Relaxed structures from a DFT study of C on Si's site next to Pt on Si's site in Si (Fd-3m)

They can include metastable forms, forms that only their symmetry keeps from distorting, and reference structures, such as a clean host or a free molecule. Many lattices were held, and may come from another functional. Learned potentials proposed many of the starting structures, and made any amorphous part.

A supercell with the defect (1 C, 1 Pt and 214 Si atoms, charge -1, net moment 1 μB), relaxed in HSE06:
216
Lattice="16.3327 0 0 0 0 16.3327 0 -16.3327 0" pbc="T T T"
Si 0.645 -15.799 0.498
Si 6.13 -15.656 0.679
Si 11.659 -15.747 0.674
Si 3.389 -12.95 0.669
Si 8.881 -12.963 0.683
Si 14.291 -12.963 0.661
Si 0.674 -10.212 0.676
Si 6.121 -10.21 0.681
Si 11.578 -10.217 0.68
Si 3.364 -7.452 0.685
Si 8.86 -7.481 0.686
Si 14.288 -7.472 0.686
Si 6.127 -4.766 0.685
Si 0.584 -4.659 0.678
Si 11.594 -4.737 0.699
Si 3.41 -2.046 0.685
Si 8.857 -2.048 0.687
C 14.108 -2.206 0.844
Si 15.659 -14.394 1.941
Si 15.388 -3.226 1.864
Si 13.073 -0.947 1.875
Si 10.267 -14.354 2.026
Si 4.757 -14.3 2.034
Si 2.032 -11.586 2.029
Si 7.497 -11.588 2.034
Si 12.942 -11.59 2.03
Si 10.211 -8.858 2.043
Si 4.74 -8.838 2.035
Si 15.648 -8.845 2.037
Si 1.976 -6.06 2.026
Si 7.481 -6.134 2.046
Si 4.766 -3.405 2.044
Si 2.013 -0.68 1.996
Si 7.491 -0.686 2.041
Si 12.917 -6.128 2.059
Si 10.198 -3.422 2.061
Si 14.288 -15.762 3.294
Si 0.667 -12.991 3.345
Si 0.583 -2.038 3.297
Si 3.385 -15.665 3.382
Si 8.862 -15.663 3.397
Si 11.579 -12.953 3.391
Si 6.123 -12.939 3.396
Si 3.39 -10.216 3.395
Si 8.847 -10.22 3.401
Si 14.291 -10.219 3.394
Si 0.669 -7.471 3.395
Si 6.11 -7.491 3.403
Si 11.565 -7.5 3.411
Si 3.382 -4.756 3.395
Si 8.834 -4.776 3.415
Si 14.284 -4.728 3.367
Si 11.594 -2.061 3.375
Si 6.127 -2.046 3.405
Si 12.948 -14.358 4.694
Si 2.036 -14.301 4.747
Si 15.653 -11.604 4.729
Si 15.637 -6.101 4.74
Si 1.976 -3.387 4.699
Si 10.23 -0.696 4.743
Si 15.651 -0.684 4.743
Si 7.492 -14.3 4.754
Si 4.762 -11.571 4.755
Si 10.216 -11.585 4.755
Si 7.482 -8.852 4.761
Si 12.932 -8.858 4.766
Si 2.032 -8.842 4.752
Si 4.747 -6.12 4.759
Si 10.206 -6.133 4.772
Si 7.481 -3.407 4.773
Si 12.917 -3.421 4.767
Si 4.752 -0.686 4.752
Si 0.674 -15.658 6.113
Si 6.123 -15.66 6.116
Si 11.581 -15.665 6.107
Si 14.288 -12.97 6.085
Si 3.395 -12.934 6.112
Si 8.849 -12.938 6.121
Si 0.672 -10.218 6.105
Si 6.121 -10.211 6.122
Si 11.57 -10.22 6.125
Si 3.392 -7.485 6.124
Si 8.842 -7.491 6.13
Si 14.289 -7.476 6.115
Si 0.669 -4.756 6.11
Si 6.11 -4.764 6.13
Si 11.565 -4.772 6.139
Si 3.364 -2.046 6.091
Si 8.86 -2.047 6.12
Si 14.288 -2.047 6.111
Si 4.763 -14.293 7.475
Si 10.222 -14.299 7.475
Si 15.652 -14.296 7.478
Si 2.039 -11.566 7.476
Si 7.489 -11.571 7.481
Si 12.939 -11.588 7.471
Si 4.762 -8.843 7.482
Si 10.211 -8.85 7.489
Si 15.649 -8.841 7.479
Si 2.032 -6.113 7.481
Si 7.482 -6.122 7.49
Si 12.933 -6.127 7.497
Si 4.74 -3.396 7.477
Si 10.211 -3.404 7.497
Si 15.648 -3.398 7.484
Si 2.034 -0.681 7.479
Si 7.491 -0.685 7.481
Si 12.937 -0.685 7.482
Si 3.401 -15.653 8.841
Si 8.859 -15.658 8.844
Si 14.294 -15.656 8.849
Si 0.677 -12.927 8.839
Si 6.124 -12.931 8.84
Si 11.577 -12.938 8.846
Si 3.398 -10.203 8.842
Si 8.848 -10.21 8.849
Si 14.291 -10.208 8.847
Si 6.121 -2.042 8.849
Si 0.672 -7.466 8.857
Si 6.121 -7.484 8.85
Si 11.57 -7.486 8.859
Si 3.39 -4.756 8.855
Si 8.846 -4.762 8.859
Si 14.291 -4.755 8.858
Si 0.674 -2.037 8.851
Si 11.578 -2.041 8.856
Si 2.043 -14.286 10.201
Si 7.496 -14.289 10.197
Si 12.936 -14.296 10.216
Si 4.766 -11.563 10.201
Si 10.218 -11.567 10.206
Si 15.65 -11.574 10.213
Si 2.039 -8.836 10.205
Si 7.489 -8.842 10.21
Si 12.939 -8.832 10.227
Si 4.762 -6.116 10.21
Si 10.216 -6.117 10.224
Si 15.653 -6.09 10.243
Si 2.032 -3.39 10.225
Si 7.497 -3.395 10.227
Si 12.942 -3.391 10.23
Si 4.758 -0.677 10.213
Si 10.222 -0.68 10.221
Si 15.655 -0.675 10.222
Si 6.138 -15.652 11.56
Si 11.585 -15.657 11.591
Si 0.686 -15.636 11.575
Si 3.407 -12.924 11.563
Si 8.851 -12.927 11.566
Si 14.3 -12.948 11.587
Si 0.677 -10.2 11.566
Si 6.124 -10.201 11.57
Si 11.577 -10.207 11.577
Si 3.395 -7.473 11.573
Si 8.849 -7.482 11.577
Si 14.288 -7.446 11.608
Si 6.123 -4.757 11.578
Si 11.579 -4.752 11.592
Si 0.668 -4.706 11.63
Si 3.388 -2.03 11.59
Si 8.881 -2.044 11.602
Si 14.292 -2.021 11.603
Si 4.789 -14.277 12.916
Si 10.211 -14.289 12.929
Si 2.043 -11.561 12.925
Si 7.496 -11.558 12.928
Si 12.936 -11.577 12.935
Si 4.763 -8.836 12.932
Si 10.221 -8.836 12.938
Si 15.652 -8.839 12.935
Si 2.036 -6.108 12.94
Si 7.492 -6.115 12.939
Si 4.757 -3.395 12.938
Si 7.494 -0.68 12.932
Si 15.642 -14.326 12.966
Si 12.948 -6.055 12.996
Si 10.267 -3.387 12.993
Si 15.659 -3.302 13.033
Si 2.031 -0.655 12.959
Si 12.963 -0.653 12.985
Si 8.853 -15.654 14.293
Si 3.432 -15.634 14.272
Si 11.584 -12.952 14.296
Si 0.686 -12.935 14.275
Si 6.138 -12.921 14.291
Si 3.401 -10.201 14.292
Si 8.859 -10.205 14.297
Si 14.294 -10.21 14.294
Si 0.674 -7.474 14.297
Si 6.123 -7.477 14.298
Si 11.58 -7.468 14.304
Si 8.862 -4.758 14.302
Si 3.386 -4.744 14.303
Si 6.13 -2.04 14.295
Si 14.411 -15.754 14.395
Si 14.287 -4.656 14.401
Si 11.659 -2.036 14.386
Si 0.645 -1.86 14.44
Si 2.032 -14.318 15.626
Si 12.962 -14.345 15.625
Si 4.758 -11.574 15.649
Si 15.655 -11.583 15.646
Si 7.494 -14.293 15.652
Si 10.222 -11.581 15.652
Si 2.034 -8.84 15.653
Si 7.491 -8.842 15.657
Si 12.937 -8.844 15.657
Si 4.752 -6.113 15.658
Si 10.23 -6.105 15.667
Si 15.651 -6.104 15.656
Si 2.014 -3.358 15.653
Si 7.491 -3.402 15.658
Si 4.766 -0.678 15.65
Si 10.216 -0.681 15.653
Si 13.073 -3.237 15.918
Pt 15.413 -0.962 15.934
